Relaxed surfaces of Zr9Mo4O3 (P63/mmc)

Miller indices refer to the conventional cell with roughly a = 8.5 Å, c = 8.5 Å. A slab's termination, or an adsorbate's site, needn't be the most stable one. Unless it was free, the lattice is the bulk crystal's, which may come from another functional.

A (10-10) slab with S added as an adsorbate (16 Mo, 12 O, 1 S and 36 Zr atoms), relaxed in RPBE with the first 32 atoms held:
65
Lattice="8.5773 0 0 0 8.7206 0 0 0 29.7676" pbc="T T F"
Zr 2.144 2.79 6.419
Zr 2.144 5.931 6.419
O 4.3 2.315 6.668
O 8.566 2.315 6.668
O 4.3 6.406 6.668
O 8.566 6.406 6.668
Zr 6.433 1.678 7.001
Zr 6.433 7.042 7.001
Zr 4.76 4.36 7.323
Zr 8.106 4.36 7.323
Mo 2.144 4.36 8.728
Zr 0.497 1.679 8.835
Zr 3.791 1.679 8.835
Zr 0.497 7.041 8.835
Zr 3.791 7.041 8.835
Mo 6.433 2.958 9.53
Mo 6.433 5.763 9.53
Zr 6.433 0 9.636
O 0 0 10.375
O 4.289 0 10.375
Mo 0 4.36 10.375
Mo 4.289 4.36 10.375
Zr 2.144 0 11.073
Mo 2.144 2.95 11.189
Mo 2.144 5.771 11.189
Zr 4.821 1.684 11.92
Zr 8.045 1.684 11.92
Zr 4.821 7.037 11.92
Zr 8.045 7.037 11.92
Mo 6.433 4.36 12.004
Zr 0.532 4.36 13.465
Zr 3.756 4.36 13.465
Zr 2.146 1.576 13.801
Zr 2.144 7.144 13.803
O 0.004 6.532 14.146
O 4.282 6.531 14.145
O 0.001 2.185 14.15
O 4.287 2.186 14.155
Zr 6.433 2.792 14.534
Zr 6.432 5.932 14.534
Zr 8.046 0.001 14.829
Zr 4.819 8.719 14.829
Mo 2.14 0.003 16.298
Zr 0.564 2.704 16.389
Zr 3.742 2.697 16.404
Zr 0.55 6.017 16.397
Zr 3.735 6.013 16.397
Mo 6.433 1.42 17.099
Mo 6.422 7.267 17.062
Zr 6.428 4.373 17.317
Mo 0.017 0.005 17.877
Mo 4.247 0.001 17.871
O 4.27 4.334 17.984
O 0.025 4.354 17.968
Zr 2.149 4.365 18.701
Mo 2.138 1.476 18.814
Mo 2.125 7.269 18.802
Zr 4.894 2.601 19.428
Zr 8.023 2.64 19.379
Zr 4.823 6.123 19.41
Zr 8.019 6.125 19.408
Mo 6.402 8.612 19.451
Zr 3.721 8.699 20.721
Zr 0.419 0.006 20.751
S 6.596 1.535 21.304

A (10-10) slab with S added as an adsorbate (16 Mo, 12 O, 1 S and 36 Zr atoms), relaxed in RPBE with the first 32 atoms held:
65
Lattice="8.5773 0 0 0 8.7206 0 0 0 29.7676" pbc="T T F"
Zr 2.144 2.79 6.419
Zr 2.144 5.931 6.419
O 4.3 2.315 6.668
O 8.566 2.315 6.668
O 4.3 6.406 6.668
O 8.566 6.406 6.668
Zr 6.433 1.678 7.001
Zr 6.433 7.042 7.001
Zr 4.76 4.36 7.323
Zr 8.106 4.36 7.323
Mo 2.144 4.36 8.728
Zr 0.497 1.679 8.835
Zr 3.791 1.679 8.835
Zr 0.497 7.041 8.835
Zr 3.791 7.041 8.835
Mo 6.433 2.958 9.53
Mo 6.433 5.763 9.53
Zr 6.433 0 9.636
O 0 0 10.375
O 4.289 0 10.375
Mo 0 4.36 10.375
Mo 4.289 4.36 10.375
Zr 2.144 0 11.073
Mo 2.144 2.95 11.189
Mo 2.144 5.771 11.189
Zr 4.821 1.684 11.92
Zr 8.045 1.684 11.92
Zr 4.821 7.037 11.92
Zr 8.045 7.037 11.92
Mo 6.433 4.36 12.004
Zr 0.532 4.36 13.465
Zr 3.756 4.36 13.465
Zr 2.144 1.576 13.801
Zr 2.144 7.144 13.803
O 0.005 6.531 14.146
O 4.284 6.531 14.146
O 0.001 2.185 14.152
O 4.287 2.185 14.152
Zr 6.433 2.792 14.534
Zr 6.433 5.932 14.534
Zr 4.819 0 14.829
Zr 8.047 0 14.829
Mo 2.144 0.003 16.3
Zr 0.556 2.701 16.397
Zr 3.733 2.701 16.397
Zr 0.552 6.016 16.398
Zr 3.736 6.016 16.398
Mo 6.433 1.422 17.098
Mo 6.433 7.266 17.06
Zr 6.433 4.375 17.317
Mo 0.029 0.004 17.874
Mo 4.259 0.004 17.874
O 0.021 4.344 17.976
O 4.267 4.344 17.976
Zr 2.144 4.365 18.702
Mo 2.144 1.479 18.818
Mo 2.144 7.27 18.806
Zr 4.87 2.624 19.403
Zr 7.995 2.624 19.403
Zr 4.833 6.125 19.409
Zr 8.033 6.125 19.409
Mo 6.433 8.609 19.444
Zr 0.486 0 20.735
Zr 3.803 0 20.735
S 6.433 1.529 21.3

A (10-10) slab (16 Mo, 12 O and 36 Zr atoms), relaxed in r2SCAN with the first 25 atoms held:
64
Lattice="8.4932 0 0 0 8.6538 0 0 0 29.6626" pbc="T T F"
Zr 2.123 0 12.284
Mo 2.123 2.929 12.4
Mo 2.123 5.725 12.4
Zr 4.773 1.664 13.131
Zr 7.967 1.664 13.131
Zr 4.773 6.99 13.131
Zr 7.967 6.99 13.131
Mo 6.37 4.327 13.207
Zr 0.526 4.327 14.668
Zr 3.72 4.327 14.668
Zr 2.123 1.565 14.994
Zr 2.123 7.089 14.994
O 0 2.163 15.34
O 4.247 2.163 15.34
O 0 6.49 15.34
O 4.247 6.49 15.34
Zr 6.37 2.762 15.686
Zr 6.37 5.892 15.686
Zr 4.773 0 16.012
Zr 7.967 0 16.012
Mo 2.123 0 17.473
Zr 0.526 2.663 17.55
Zr 3.72 2.663 17.55
Zr 0.526 5.991 17.55
Zr 3.72 5.991 17.55
Zr 2.123 2.765 7.666
Zr 2.123 5.889 7.666
O 4.255 2.296 7.937
O 8.484 2.296 7.937
O 4.255 6.358 7.937
O 8.484 6.358 7.937
Zr 6.37 1.665 8.237
Zr 6.37 6.989 8.237
Zr 4.714 4.327 8.563
Zr 8.026 4.327 8.563
Mo 2.123 4.327 9.972
Zr 0.49 1.656 10.063
Zr 3.756 1.656 10.063
Zr 0.49 6.998 10.063
Zr 3.756 6.998 10.063
Mo 6.37 2.938 10.764
Mo 6.37 5.715 10.764
Zr 6.37 0 10.864
O 0 0 11.603
O 4.247 0 11.603
Mo 0.004 4.327 11.609
Mo 4.243 4.327 11.609
Mo 6.37 1.424 18.256
Mo 6.37 7.23 18.256
Zr 6.37 4.327 18.477
Mo 0.01 0 19.036
Mo 4.237 0 19.036
O 0.013 4.327 19.124
O 4.234 4.327 19.124
Zr 2.123 4.327 19.812
Mo 2.123 1.439 19.938
Mo 2.123 7.215 19.938
Zr 4.783 2.573 20.548
Zr 7.957 2.573 20.548
Zr 4.783 6.08 20.548
Zr 7.957 6.08 20.548
Mo 6.37 0 20.662
Zr 0.505 0 21.877
Zr 3.741 0 21.877

A (11-20) slab (24 Mo, 18 O and 54 Zr atoms), relaxed in r2SCAN with the first 40 atoms held:
96
Lattice="8.4932 0 0 0 14.9888 0 0 0 27.814" pbc="T T F"
Mo 2.123 0.807 11.66
Mo 6.37 14.182 11.66
Zr 6.37 4.093 11.827
Zr 2.123 10.896 11.827
Zr 0.526 5.957 11.926
Zr 3.72 5.957 11.926
Zr 4.773 9.032 11.926
Zr 7.967 9.032 11.926
O 0 3.747 12.426
O 4.247 3.747 12.426
O 0 11.242 12.426
O 4.247 11.242 12.426
Zr 4.773 1.538 12.925
Zr 7.967 1.538 12.925
Zr 0.526 13.451 12.925
Zr 3.72 13.451 12.925
Zr 2.123 3.402 13.024
Zr 6.37 11.587 13.024
Mo 6.37 6.687 13.191
Mo 2.123 8.302 13.191
O 0 0 14.589
O 4.247 0 14.589
Zr 2.123 0.691 14.589
Zr 4.773 4.419 14.589
Zr 7.967 4.419 14.589
Mo 2.123 5.88 14.589
Mo 0 7.494 14.589
Mo 4.247 7.494 14.589
Mo 6.37 9.109 14.589
Zr 0.526 10.57 14.589
Zr 3.72 10.57 14.589
Zr 6.37 14.297 14.589
Mo 6.37 6.687 15.987
Mo 2.123 8.302 15.987
Zr 2.123 3.402 16.154
Zr 6.37 11.587 16.154
Zr 4.773 1.538 16.253
Zr 7.967 1.538 16.253
Zr 0.526 13.451 16.253
Zr 3.72 13.451 16.253
Zr 2.123 3.319 7.58
Zr 6.37 11.67 7.58
Zr 4.782 1.525 7.733
Zr 7.958 1.525 7.733
Zr 0.535 13.463 7.733
Zr 3.712 13.463 7.733
O 0.049 3.782 8.013
O 4.197 3.782 8.013
O 4.296 11.207 8.013
O 8.444 11.207 8.013
Zr 6.37 3.995 8.577
Zr 2.123 10.994 8.577
Mo 2.123 0.836 8.804
Zr 0.583 5.812 8.801
Zr 3.664 5.812 8.801
Zr 4.829 9.177 8.801
Zr 7.91 9.177 8.801
Mo 6.37 14.153 8.804
Mo 6.37 1.648 10.22
O 0 7.494 10.184
O 4.247 7.494 10.184
Mo 2.123 13.341 10.22
Mo 0 0 10.295
Mo 4.247 0 10.295
Zr 0.535 3.083 10.284
Zr 3.711 3.083 10.284
Zr 6.37 6.744 10.261
Zr 2.123 8.245 10.261
Zr 4.782 11.906 10.284
Zr 7.958 11.906 10.284
O 4.25 3.763 16.743
O 8.49 3.763 16.743
O 0.004 11.226 16.743
O 4.243 11.226 16.743
Zr 0.497 5.951 17.268
Zr 3.75 5.951 17.268
Zr 4.743 9.038 17.268
Zr 7.997 9.038 17.268
Mo 2.123 0.843 17.387
Zr 6.37 4.062 17.447
Zr 2.123 10.927 17.447
Mo 6.37 14.146 17.387
Mo 6.37 1.531 18.819
Zr 6.37 6.834 18.811
O 0 7.494 18.759
O 4.247 7.494 18.759
Zr 2.123 8.155 18.811
Mo 2.123 13.458 18.819
Mo 0 0 18.937
Mo 4.247 0 18.937
Zr 0.555 2.958 18.853
Zr 3.691 2.958 18.853
Zr 4.802 12.031 18.853
Zr 7.938 12.031 18.853
Mo 2.123 0.864 20.092
Mo 6.37 14.125 20.092

A (10-10) slab (32 Mo, 24 O and 72 Zr atoms), relaxed in r2SCAN with the first 58 atoms held:
128
Lattice="8.6538 0 0 0 16.9863 0 0 0 29.9888" pbc="T T F"
O 0 0 11.919
Mo 4.327 0 11.919
O 0 4.247 11.919
Mo 4.327 4.247 11.919
O 0 8.493 11.919
Mo 4.327 8.493 11.919
O 0 12.74 11.919
Mo 4.327 12.74 11.919
Zr 0 6.37 12.611
Zr 0 14.863 12.611
Mo 2.929 6.37 12.726
Mo 5.725 6.37 12.726
Mo 2.929 14.863 12.726
Mo 5.725 14.863 12.726
Zr 1.664 0.526 13.457
Zr 6.99 0.526 13.457
Mo 4.327 2.123 13.533
Zr 1.664 3.72 13.457
Zr 6.99 3.72 13.457
Zr 1.664 9.02 13.457
Zr 6.99 9.02 13.457
Mo 4.327 10.616 13.533
Zr 1.664 12.213 13.457
Zr 6.99 12.213 13.457
Zr 4.327 4.773 14.994
Zr 4.327 7.967 14.994
Zr 4.327 13.266 14.994
Zr 4.327 16.46 14.994
Zr 1.565 6.37 15.321
Zr 7.089 6.37 15.321
Zr 1.565 14.863 15.321
Zr 7.089 14.863 15.321
O 2.163 0 15.666
O 6.49 0 15.666
O 2.163 4.247 15.666
O 6.49 4.247 15.666
O 2.163 8.493 15.666
O 6.49 8.493 15.666
O 2.163 12.74 15.666
O 6.49 12.74 15.666
Zr 2.762 2.123 16.012
Zr 5.892 2.123 16.012
Zr 2.762 10.616 16.012
Zr 5.892 10.616 16.012
Zr 0 0.526 16.338
Zr 0 3.72 16.338
Zr 0 9.02 16.338
Zr 0 12.213 16.338
Mo 0 6.37 17.799
Mo 0 14.863 17.799
Zr 2.663 4.773 17.876
Zr 5.991 4.773 17.876
Zr 2.663 7.967 17.876
Zr 5.991 7.967 17.876
Zr 2.663 13.266 17.876
Zr 5.991 13.266 17.876
Zr 2.663 16.46 17.876
Zr 5.991 16.46 17.876
Zr 0 13.299 7.847
Zr 0 16.427 7.847
Zr 2.778 14.863 7.886
Zr 5.876 14.863 7.886
Zr 2.76 6.37 7.981
Zr 5.893 6.37 7.981
O 2.283 4.266 8.249
O 6.371 4.266 8.249
O 2.283 8.474 8.249
O 6.371 8.474 8.249
O 2.138 12.744 8.156
O 6.516 12.744 8.156
O 2.138 16.982 8.156
O 6.516 16.982 8.156
Zr 1.643 2.189 8.512
Zr 7.011 2.189 8.512
Zr 1.643 10.55 8.512
Zr 7.011 10.55 8.512
Zr 4.327 0.461 8.809
Zr 4.327 12.279 8.809
Zr 4.327 3.776 8.877
Zr 4.327 8.964 8.877
Mo 4.327 6.37 10.294
Mo 4.327 14.863 10.269
Zr 1.658 4.749 10.393
Zr 6.996 4.749 10.393
Zr 1.658 7.99 10.393
Zr 6.996 7.99 10.393
Zr 1.668 13.257 10.413
Zr 6.985 13.257 10.413
Zr 1.668 16.469 10.413
Zr 6.985 16.469 10.413
Mo 2.943 2.126 11.067
Mo 5.71 2.126 11.067
Mo 2.943 10.614 11.067
Mo 5.71 10.614 11.067
Zr 0 2.125 11.174
Zr 0 10.615 11.174
Mo 1.416 2.095 18.562
Mo 7.237 2.095 18.562
Mo 1.416 10.645 18.562
Mo 7.237 10.645 18.562
Zr 4.327 2.103 18.793
Zr 4.327 10.636 18.793
Mo 0 4.26 19.325
Mo 0 8.48 19.325
O 4.327 4.247 19.451
O 4.327 8.493 19.451
O 4.327 12.745 19.465
Mo 0 12.777 19.474
Mo 0 16.949 19.474
O 4.327 16.981 19.465
Zr 4.327 14.863 20.142
Mo 1.457 6.37 20.244
Zr 4.327 6.37 20.167
Mo 7.197 6.37 20.244
Mo 1.416 14.863 20.242
Mo 7.237 14.863 20.242
Zr 2.553 3.651 20.823
Zr 6.101 3.651 20.823
Zr 2.553 9.089 20.823
Zr 6.101 9.089 20.823
Zr 2.577 0.473 20.892
Zr 6.077 0.473 20.892
Mo 0 2.134 20.934
Mo 0 10.605 20.934
Zr 2.577 12.267 20.892
Zr 6.077 12.267 20.892
Zr 0 4.736 22.156
Zr 0 8.004 22.156

A (11-20) slab (24 Mo, 18 O and 54 Zr atoms), relaxed in r2SCAN with the first 40 atoms held:
96
Lattice="8.4932 0 0 0 14.9888 0 0 0 27.9807" pbc="T T F"
Mo 6.37 6.687 11.66
Mo 2.123 8.302 11.66
Zr 2.123 3.402 11.827
Zr 6.37 11.587 11.827
Zr 4.773 1.538 11.926
Zr 7.967 1.538 11.926
Zr 0.526 13.451 11.926
Zr 3.72 13.451 11.926
O 0 3.747 12.426
O 4.247 3.747 12.426
O 0 11.242 12.426
O 4.247 11.242 12.426
Zr 0.526 5.957 12.925
Zr 3.72 5.957 12.925
Zr 4.773 9.032 12.925
Zr 7.967 9.032 12.925
Zr 6.37 4.093 13.024
Zr 2.123 10.896 13.024
Mo 2.123 0.807 13.191
Mo 6.37 14.182 13.191
Mo 0 0 14.589
Mo 4.247 0 14.589
Mo 6.37 1.614 14.589
Zr 0.526 3.075 14.589
Zr 3.72 3.075 14.589
Zr 6.37 6.803 14.589
O 0 7.494 14.589
O 4.247 7.494 14.589
Zr 2.123 8.186 14.589
Zr 4.773 11.914 14.589
Zr 7.967 11.914 14.589
Mo 2.123 13.375 14.589
Mo 2.123 0.807 15.987
Mo 6.37 14.182 15.987
Zr 6.37 4.093 16.154
Zr 2.123 10.896 16.154
Zr 0.526 5.957 16.253
Zr 3.72 5.957 16.253
Zr 4.773 9.032 16.253
Zr 7.967 9.032 16.253
Zr 2.123 10.798 7.587
Zr 4.77 8.991 7.745
Zr 7.97 8.991 7.745
Zr 0.413 5.801 7.763
Zr 3.834 5.801 7.763
O 0.048 11.261 8.022
O 4.199 11.261 8.022
O 0.061 3.633 8.171
O 4.186 3.633 8.171
Zr 6.37 11.485 8.586
Zr 2.123 3.428 8.71
Zr 4.789 1.69 8.801
Zr 7.951 1.69 8.801
Mo 2.123 8.281 8.79
Zr 0.584 13.304 8.792
Zr 3.663 13.304 8.792
Mo 6.37 6.752 8.913
Mo 2.123 5.828 10.215
O 4.25 14.984 10.183
O 8.49 14.984 10.183
Zr 2.123 0.706 10.269
Zr 4.792 4.409 10.276
Zr 7.947 4.409 10.276
Mo 0.014 7.496 10.293
Mo 4.232 7.496 10.293
Mo 6.37 9.171 10.255
Zr 0.532 10.571 10.284
Zr 3.714 10.571 10.284
Zr 6.37 14.241 10.267
O 4.253 3.732 16.756
O 8.487 3.732 16.756
O 0.002 11.246 16.751
O 4.245 11.246 16.751
Zr 4.741 1.538 17.267
Zr 7.999 1.538 17.267
Zr 0.5 13.446 17.287
Zr 3.746 13.446 17.287
Zr 2.123 3.429 17.443
Mo 6.37 6.692 17.444
Mo 2.123 8.294 17.418
Zr 6.37 11.587 17.367
O 4.255 0.025 18.763
O 8.485 0.025 18.763
Zr 2.123 0.67 18.812
Zr 4.789 4.538 18.859
Zr 7.951 4.538 18.859
Mo 2.123 5.848 18.877
Mo 0.017 7.467 18.9
Mo 4.23 7.467 18.9
Mo 6.37 9.157 18.919
Zr 0.532 10.424 18.855
Zr 3.715 10.424 18.855
Zr 6.37 14.35 18.866
Mo 6.37 6.718 20.078
Mo 2.123 8.195 20.08
Zr 6.37 11.38 20.262

A (0001) slab (16 Mo, 12 O and 36 Zr atoms), relaxed in r2SCAN with the first 23 atoms held:
64
Lattice="8.6538 0 0 -4.3269 7.4944 0 0 0 30.3895" pbc="T T F"
Mo 0 0 12.273
O 4.327 0 12.273
O -2.163 3.747 12.273
O 2.163 3.747 12.273
Zr 2.663 1.538 12.799
Zr 5.991 1.538 12.799
Zr 4.327 4.419 12.799
Mo 0 1.614 14.396
Zr -1.565 4.093 14.396
Zr 1.565 4.093 14.396
Mo -2.929 6.687 14.396
Mo 2.929 6.687 14.396
Zr 0 6.803 14.396
Zr 2.663 1.538 15.993
Zr 5.991 1.538 15.993
Zr 4.327 4.419 15.993
Mo 0 0 16.52
O 4.327 0 16.52
O -2.163 3.747 16.52
O 2.163 3.747 16.52
Zr 0 3.075 17.046
Zr -1.664 5.957 17.046
Zr 1.664 5.957 17.046
Zr 2.693 1.555 7.664
Zr 5.96 1.555 7.664
Zr 4.327 4.384 7.664
O 4.327 0.055 7.982
O 2.211 3.72 7.982
O 6.443 3.72 7.982
Mo 0 0 8.093
Zr 0 3.143 8.57
Zr -1.605 5.923 8.57
Zr 1.605 5.923 8.57
Mo 1.406 0.811 10.084
Mo 7.248 0.811 10.084
Mo 4.327 5.871 10.084
Zr 4.327 0.681 10.181
Zr 2.754 3.407 10.181
Zr 5.9 3.407 10.181
Zr 0 3.069 11.749
Zr -1.669 5.96 11.749
Zr 1.669 5.96 11.749
Mo 1.398 0.807 18.641
Mo 7.256 0.807 18.641
Mo 4.327 5.88 18.641
Zr 4.327 0.691 18.654
Zr 2.762 3.402 18.654
Zr 5.892 3.402 18.654
Zr 0 3.067 20.272
Zr -1.671 5.961 20.272
Zr 1.671 5.961 20.272
Mo 0 0 20.796
O -2.155 3.752 20.792
O 2.155 3.752 20.792
O 0 7.485 20.792
Zr 2.632 1.519 21.265
Zr 6.022 1.519 21.265
Zr 4.327 4.456 21.265
Mo 0 1.58 22.809
Mo -2.959 6.705 22.809
Mo 2.959 6.705 22.809
Zr -1.54 4.107 22.889
Zr 1.54 4.107 22.889
Zr 0 6.774 22.889

A (20-21) slab (24 Mo, 18 O and 54 Zr atoms), relaxed in r2SCAN with the first 41 atoms held:
96
Lattice="8.6538 0 0 4.3269 18.5661 0 0 0 25.1664" pbc="T T F"
Zr 4.327 17.204 10.704
Mo 7.256 17.158 10.81
Mo 10.052 17.158 10.81
Mo 4.327 0.86 10.928
O 8.654 0.86 10.928
O 6.49 10.143 10.928
O 10.817 10.143 10.928
Mo 2.929 3.128 11.047
Mo 5.725 3.128 11.047
Zr 8.654 3.082 11.153
Zr 1.664 5.848 11.448
Zr 6.99 5.848 11.448
Zr 4.327 10.353 11.756
Mo 4.327 7.34 12.023
Zr 7.089 11.946 12.102
Zr 10.218 11.946 12.102
Zr 8.654 14.781 12.24
Zr 1.664 0.721 12.548
Zr 6.99 0.721 12.548
Mo 4.327 4.745 12.643
O 8.654 4.745 12.643
O 6.49 14.028 12.643
O 10.817 14.028 12.643
Zr 6.99 8.77 12.737
Zr 10.317 8.77 12.737
Zr 4.327 13.275 13.045
Zr 5.892 16.111 13.183
Zr 11.416 16.111 13.183
Mo 4.327 2.151 13.262
Zr 8.654 17.703 13.529
Zr 1.664 3.643 13.837
Zr 6.99 3.643 13.837
Zr 8.654 6.409 14.132
Mo 2.929 6.362 14.238
Mo 5.725 6.362 14.238
Mo 4.327 8.631 14.357
O 8.654 8.631 14.357
O 6.49 17.914 14.357
O 10.817 17.914 14.357
Mo 2.929 10.899 14.475
Mo 5.725 10.899 14.475
Zr 4.327 13.871 7.679
O 2.28 2.472 7.761
O 6.374 2.472 7.761
O 4.327 11.848 7.844
Mo 7.235 14.023 7.843
Mo 10.072 14.023 7.843
Mo 8.654 11.282 8.044
Zr 6.041 16.573 8.08
Zr 11.267 16.573 8.08
Zr 4.327 2.482 8.318
Zr 1.631 4.16 8.704
Zr 7.023 4.16 8.704
Mo 8.654 18.101 8.746
Zr 8.654 6.945 9.075
Zr 2.684 11.469 9.088
Zr 5.97 11.469 9.088
Zr 1.678 1.035 9.235
Zr 6.976 1.035 9.235
O 2.138 6.305 9.192
O 6.515 6.305 9.192
Mo 8.654 15.538 9.234
O 4.327 15.561 9.203
Zr 4.327 5.537 9.632
Zr 2.819 8.306 9.775
Zr 5.835 8.306 9.775
Mo 8.654 12.877 9.803
Zr 8.654 9.814 10.229
Zr 5.98 14.409 10.391
Zr 11.327 14.409 10.391
Zr 8.654 10.832 14.643
Zr 6.981 13.597 14.86
Zr 10.327 13.597 14.86
Zr 4.327 18.105 15.105
Zr 2.809 1.154 15.51
Zr 5.845 1.154 15.51
Mo 4.327 15.183 15.487
Zr 4.327 3.912 15.647
Zr 6.917 8.507 15.923
Zr 10.391 8.507 15.923
Zr 8.654 2.533 16.148
O 2.159 3.183 16.084
O 6.495 3.183 16.084
Mo 4.327 12.545 16.121
O 8.654 12.532 16.058
Zr 6.989 16.391 16.082
Zr 10.318 16.391 16.082
Zr 1.63 5.308 16.519
Zr 7.024 5.308 16.519
Mo 4.327 9.944 16.658
Zr 4.327 6.994 16.908
Zr 6.893 11.469 17.215
Zr 10.415 11.469 17.215
Mo 5.822 14.12 17.441
Mo 11.485 14.12 17.441
Zr 8.654 14.06 17.615

A (30-31) slab (40 Mo, 30 O and 90 Zr atoms), relaxed in r2SCAN with the first 83 atoms held:
160
Lattice="8.6538 0 0 4.3269 26.5588 0 0 0 29.1498" pbc="T T F"
Zr 8.654 4.191 11.824
Zr 1.664 6.972 11.76
Zr 6.99 6.972 11.76
Mo 4.327 1.959 11.888
O 8.654 1.959 11.888
O 6.49 15.239 11.888
O 10.817 15.239 11.888
Zr 5.991 23.505 12.016
Zr 11.317 23.505 12.016
Zr 4.327 26.286 11.952
Mo 4.327 8.526 12.137
Mo 7.256 26.253 12.063
Mo 10.052 26.253 12.063
Zr 5.892 17.373 12.156
Zr 11.416 17.373 12.156
Zr 8.654 18.997 12.293
Zr 4.327 14.544 12.384
Zr 1.664 10.036 12.661
Zr 6.99 10.036 12.661
Mo 4.327 6.033 13.086
O 8.654 6.033 13.086
O 6.49 19.313 13.086
O 10.817 19.313 13.086
Zr 1.664 2.03 13.512
Zr 6.99 2.03 13.512
Zr 8.654 24.081 13.789
Zr 4.327 19.628 13.88
Mo 4.327 3.541 14.036
Zr 7.089 21.252 14.017
Zr 10.218 21.252 14.017
Mo 2.929 12.372 14.11
Mo 5.725 12.372 14.11
Zr 8.654 12.339 14.221
Zr 6.99 15.12 14.156
Zr 10.317 15.12 14.156
Zr 8.654 7.875 14.349
Mo 4.327 10.107 14.285
O 8.654 10.107 14.285
O 6.49 23.387 14.285
O 10.817 23.387 14.285
Zr 1.664 5.094 14.413
Zr 6.99 5.094 14.413
Mo 2.929 7.842 14.46
Mo 5.725 7.842 14.46
Mo 4.327 16.674 14.534
Zr 5.892 25.521 14.552
Zr 11.416 25.521 14.552
Zr 4.327 0.586 14.69
Zr 4.327 22.692 14.781
Zr 6.99 18.184 15.058
Zr 10.317 18.184 15.058
O 2.163 0.902 15.483
O 6.49 0.902 15.483
Mo 4.327 14.181 15.483
O 8.654 14.181 15.483
Zr 1.664 10.178 15.908
Zr 6.99 10.178 15.908
Zr 4.327 5.67 16.185
Zr 8.654 1.217 16.276
Zr 2.762 2.841 16.414
Zr 5.892 2.841 16.414
Mo 4.327 11.689 16.433
Mo 5.725 20.52 16.506
Mo 11.583 20.52 16.506
Zr 8.654 20.487 16.617
Zr 6.99 23.268 16.553
Zr 10.317 23.268 16.553
O 2.163 4.976 16.681
O 6.49 4.976 16.681
Zr 8.654 16.023 16.746
Mo 4.327 18.255 16.681
O 8.654 18.255 16.681
Zr 6.99 13.242 16.81
Zr 10.317 13.242 16.81
Zr 1.565 7.11 16.949
Zr 7.089 7.11 16.949
Mo 2.929 15.99 16.857
Mo 5.725 15.99 16.857
Mo 4.327 24.822 16.93
Zr 4.327 8.734 17.086
Zr 8.654 4.281 17.177
Zr 6.99 26.332 17.454
Zr 10.317 26.332 17.454
Zr 8.654 2.794 7.874
O 2.009 3.116 8.367
O 6.644 3.116 8.367
Zr 4.327 3.224 9.016
Zr 1.612 5.037 9.247
Zr 7.042 5.037 9.247
Zr 8.654 7.866 9.366
Zr 4.327 22.637 9.4
Zr 6.047 25.369 9.443
Zr 11.261 25.369 9.443
O 2.15 7.186 9.477
O 6.504 7.186 9.477
Mo 7.209 22.807 9.577
Mo 10.098 22.807 9.577
Zr 2.796 9.246 9.795
Zr 5.857 9.246 9.795
O 4.327 20.639 9.795
Mo 4.327 0.417 9.888
Zr 4.327 6.469 9.983
Zr 8.654 10.723 10.164
Zr 1.671 1.903 10.269
Zr 6.983 1.903 10.269
O 2.144 11.165 10.658
O 6.51 11.165 10.658
Mo 8.654 24.393 10.685
O 4.327 24.488 10.672
Zr 5.911 20.475 11.161
Zr 11.396 20.475 11.161
Zr 4.327 11.437 11.45
Zr 7.04 13.108 11.612
Zr 10.268 13.108 11.612
Mo 8.654 21.804 11.614
Mo 2.941 4.245 11.664
Mo 5.713 4.245 11.664
Zr 8.654 15.895 11.712
O 2.171 9.049 17.89
O 6.482 9.049 17.89
O 8.654 22.314 17.915
Mo 4.327 22.371 17.93
Zr 6.942 18.379 18.21
Zr 10.365 18.379 18.21
Zr 4.327 13.698 18.524
Zr 8.654 9.397 18.569
Mo 4.327 19.909 18.71
Mo 1.415 2.113 18.847
Mo 7.239 2.113 18.847
Zr 2.822 10.985 18.819
Zr 5.832 10.985 18.819
Zr 2.675 4.871 18.951
Zr 5.979 4.871 18.951
Zr 4.327 2.049 19.058
O 2.151 13.06 19.111
O 6.503 13.06 19.111
Zr 6.915 21.429 19.133
Zr 10.393 21.429 19.133
Mo 4.327 26.35 19.083
O 8.654 26.39 19.115
Zr 7.119 15.19 19.208
Zr 10.188 15.19 19.208
Zr 8.654 24.152 19.196
Mo 8.654 6.416 19.299
Zr 8.654 12.406 19.267
Mo 5.752 24.138 19.269
Mo 11.556 24.138 19.269
Zr 2.628 7.823 19.823
Zr 6.026 7.823 19.823
O 4.327 3.909 20.269
Mo 8.654 3.911 20.257
Zr 6.905 26.492 20.612
Zr 10.403 26.492 20.612
Mo 8.654 1.4 21.044
Mo 8.654 8.161 20.963
Zr 2.597 2.993 21.494
Zr 6.057 2.993 21.494
Mo 1.463 5.644 21.453
Mo 7.191 5.644 21.453
Zr 4.327 5.65 21.68
